Relaxed structures from a DFT study of CN adsorbed on Rh(211)

They can include metastable forms and reference structures, such as a clean host or a free molecule. Learned potentials proposed many of the starting structures, and made any amorphous part.

A slab (CNRh72), relaxed in rev-vdW-DF2 with the first 36 atoms held:
74
Lattice="10.4379 0 0 -2.0876 10.227 0 0 0 22.5" pbc="T T F"
Rh 9.394 0.852 6
Rh 7.307 2.557 6
Rh 5.219 4.261 6
Rh 3.131 5.966 6
Rh 1.044 7.67 6
Rh -1.044 9.375 6
Rh 3.479 0 6.778
Rh 1.392 1.704 6.778
Rh -0.696 3.409 6.778
Rh 7.654 5.114 6.778
Rh 5.567 6.818 6.778
Rh 3.479 8.523 6.778
Rh 5.915 0.852 7.556
Rh 3.827 2.557 7.556
Rh 1.74 4.261 7.556
Rh -0.348 5.966 7.556
Rh 8.002 7.67 7.556
Rh 5.915 9.375 7.556
Rh 0 0 8.334
Rh 8.35 1.704 8.334
Rh 6.263 3.409 8.334
Rh 4.175 5.114 8.334
Rh 2.088 6.818 8.334
Rh 0 8.523 8.334
Rh 2.436 0.852 9.112
Rh 0.348 2.557 9.112
Rh 8.698 4.261 9.112
Rh 6.611 5.966 9.112
Rh 4.523 7.67 9.112
Rh 2.436 9.375 9.112
Rh 6.959 0 9.89
Rh 4.871 1.704 9.89
Rh 2.783 3.409 9.89
Rh 0.696 5.114 9.89
Rh -1.392 6.818 9.89
Rh 6.959 8.523 9.89
Rh 7.302 2.53 10.632
Rh 5.211 4.251 10.631
Rh 3.106 5.956 10.632
Rh -1.05 9.367 10.646
Rh 9.388 0.833 10.653
Rh 1.026 7.66 10.653
Rh 1.376 1.682 11.4
Rh 9.725 3.381 11.399
Rh 7.635 5.093 11.41
Rh 5.551 6.795 11.41
Rh 3.455 8.5 11.399
Rh 1.373 10.207 11.4
Rh 5.905 0.858 12.19
Rh 3.82 2.547 12.171
Rh 1.748 4.253 12.19
Rh -0.353 5.97 12.179
Rh 7.989 7.654 12.186
Rh 5.92 9.371 12.179
Rh 0.002 0 13.046
Rh 8.35 1.694 13.019
Rh 6.315 3.385 12.997
Rh 4.142 5.16 12.997
Rh 2.077 6.816 13.019
Rh -0.001 8.525 13.046
Rh 2.421 0.834 13.696
Rh 0.35 2.547 13.693
Rh 8.737 4.248 13.708
Rh 4.502 7.705 13.708
Rh 2.426 9.375 13.693
Rh 6.569 5.914 13.863
Rh 0.67 5.071 14.42
Rh 9.009 6.766 14.414
Rh 6.915 8.476 14.414
Rh 4.835 10.193 14.42
Rh 4.891 1.694 14.486
Rh 2.769 3.426 14.486
C 5.327 4.393 14.501
N 4.668 3.586 15.271

A slab (CNRh72), relaxed in rev-vdW-DF2 with the first 36 atoms held:
74
Lattice="10.4379 0 0 -2.0876 10.227 0 0 0 22.5" pbc="T T F"
Rh 9.394 0.852 6
Rh 7.307 2.557 6
Rh 5.219 4.261 6
Rh 3.131 5.966 6
Rh 1.044 7.67 6
Rh -1.044 9.375 6
Rh 3.479 0 6.778
Rh 1.392 1.704 6.778
Rh -0.696 3.409 6.778
Rh 7.654 5.114 6.778
Rh 5.567 6.818 6.778
Rh 3.479 8.523 6.778
Rh 5.915 0.852 7.556
Rh 3.827 2.557 7.556
Rh 1.74 4.261 7.556
Rh -0.348 5.966 7.556
Rh 8.002 7.67 7.556
Rh 5.915 9.375 7.556
Rh 0 0 8.334
Rh 8.35 1.704 8.334
Rh 6.263 3.409 8.334
Rh 4.175 5.114 8.334
Rh 2.088 6.818 8.334
Rh 0 8.523 8.334
Rh 2.436 0.852 9.112
Rh 0.348 2.557 9.112
Rh 8.698 4.261 9.112
Rh 6.611 5.966 9.112
Rh 4.523 7.67 9.112
Rh 2.436 9.375 9.112
Rh 6.959 0 9.89
Rh 4.871 1.704 9.89
Rh 2.783 3.409 9.89
Rh 0.696 5.114 9.89
Rh -1.392 6.818 9.89
Rh 6.959 8.523 9.89
Rh 9.385 0.84 10.637
Rh 5.202 4.247 10.649
Rh 3.123 5.955 10.649
Rh 1.034 7.652 10.649
Rh 7.295 2.539 10.664
Rh -1.059 9.36 10.665
Rh 1.376 1.685 11.393
Rh 9.726 3.39 11.393
Rh 7.629 5.092 11.393
Rh 5.544 6.794 11.4
Rh 3.461 8.496 11.4
Rh 1.375 10.198 11.393
Rh 5.912 0.839 12.189
Rh 3.828 2.553 12.177
Rh 1.714 4.23 12.198
Rh -0.352 5.966 12.177
Rh 7.99 7.665 12.189
Rh 5.906 9.364 12.168
Rh 8.322 1.752 13.019
Rh 6.251 3.399 13.025
Rh 4.171 5.11 13.034
Rh 2.085 6.814 13.034
Rh -0.007 8.509 13.025
Rh -2.035 10.208 13.02
Rh 2.479 0.84 13.699
Rh 8.677 4.301 13.699
Rh 6.59 5.931 13.683
Rh 4.498 7.64 13.704
Rh 2.406 9.348 13.683
Rh 0.371 2.586 13.79
Rh 4.845 1.658 14.426
Rh 2.784 3.376 14.417
Rh 0.664 5.107 14.417
Rh 9.006 6.783 14.426
Rh 6.937 8.471 14.477
Rh 4.825 10.196 14.477
N 9.603 1.107 14.617
C 8.829 0.16 14.996

A slab (CNRh72), relaxed in rev-vdW-DF2 with the first 36 atoms held:
74
Lattice="10.4379 0 0 -2.0876 10.227 0 0 0 22.5" pbc="T T F"
Rh 9.394 0.852 6
Rh 7.307 2.557 6
Rh 5.219 4.261 6
Rh 3.131 5.966 6
Rh 1.044 7.67 6
Rh -1.044 9.375 6
Rh 3.479 0 6.778
Rh 1.392 1.704 6.778
Rh -0.696 3.409 6.778
Rh 7.654 5.114 6.778
Rh 5.567 6.818 6.778
Rh 3.479 8.523 6.778
Rh 5.915 0.852 7.556
Rh 3.827 2.557 7.556
Rh 1.74 4.261 7.556
Rh -0.348 5.966 7.556
Rh 8.002 7.67 7.556
Rh 5.915 9.375 7.556
Rh 0 0 8.334
Rh 8.35 1.704 8.334
Rh 6.263 3.409 8.334
Rh 4.175 5.114 8.334
Rh 2.088 6.818 8.334
Rh 0 8.523 8.334
Rh 2.436 0.852 9.112
Rh 0.348 2.557 9.112
Rh 8.698 4.261 9.112
Rh 6.611 5.966 9.112
Rh 4.523 7.67 9.112
Rh 2.436 9.375 9.112
Rh 6.959 0 9.89
Rh 4.871 1.704 9.89
Rh 2.783 3.409 9.89
Rh 0.696 5.114 9.89
Rh -1.392 6.818 9.89
Rh 6.959 8.523 9.89
Rh 5.205 4.249 10.648
Rh 9.382 0.832 10.654
Rh 7.299 2.535 10.671
Rh 3.115 5.949 10.654
Rh 1.032 7.656 10.653
Rh -1.058 9.359 10.655
Rh 1.366 1.677 11.403
Rh 9.718 3.38 11.399
Rh 7.634 5.089 11.392
Rh 5.545 6.796 11.4
Rh 3.461 8.496 11.4
Rh 1.372 10.2 11.396
Rh 5.9 0.849 12.176
Rh 3.822 2.557 12.171
Rh 1.738 4.263 12.176
Rh -0.346 5.968 12.173
Rh 7.996 7.661 12.177
Rh 5.905 9.365 12.166
Rh 6.252 3.397 13.018
Rh 4.176 5.115 13.032
Rh 2.086 6.834 13.03
Rh -0.015 8.523 13.023
Rh 0.034 0.028 13.117
Rh 8.348 1.769 13.084
Rh 2.457 0.852 13.703
Rh 0.386 2.615 13.709
Rh 8.694 4.3 13.7
Rh 6.587 5.923 13.684
Rh 4.512 7.644 13.703
Rh 2.424 9.372 13.698
Rh 4.823 1.676 14.418
Rh 2.777 3.387 14.416
Rh 0.675 5.112 14.415
Rh 9.011 6.778 14.418
Rh 4.782 10.169 14.442
Rh 6.95 8.424 14.468
C 9.266 0.146 14.723
N 8.51 1.077 15.133
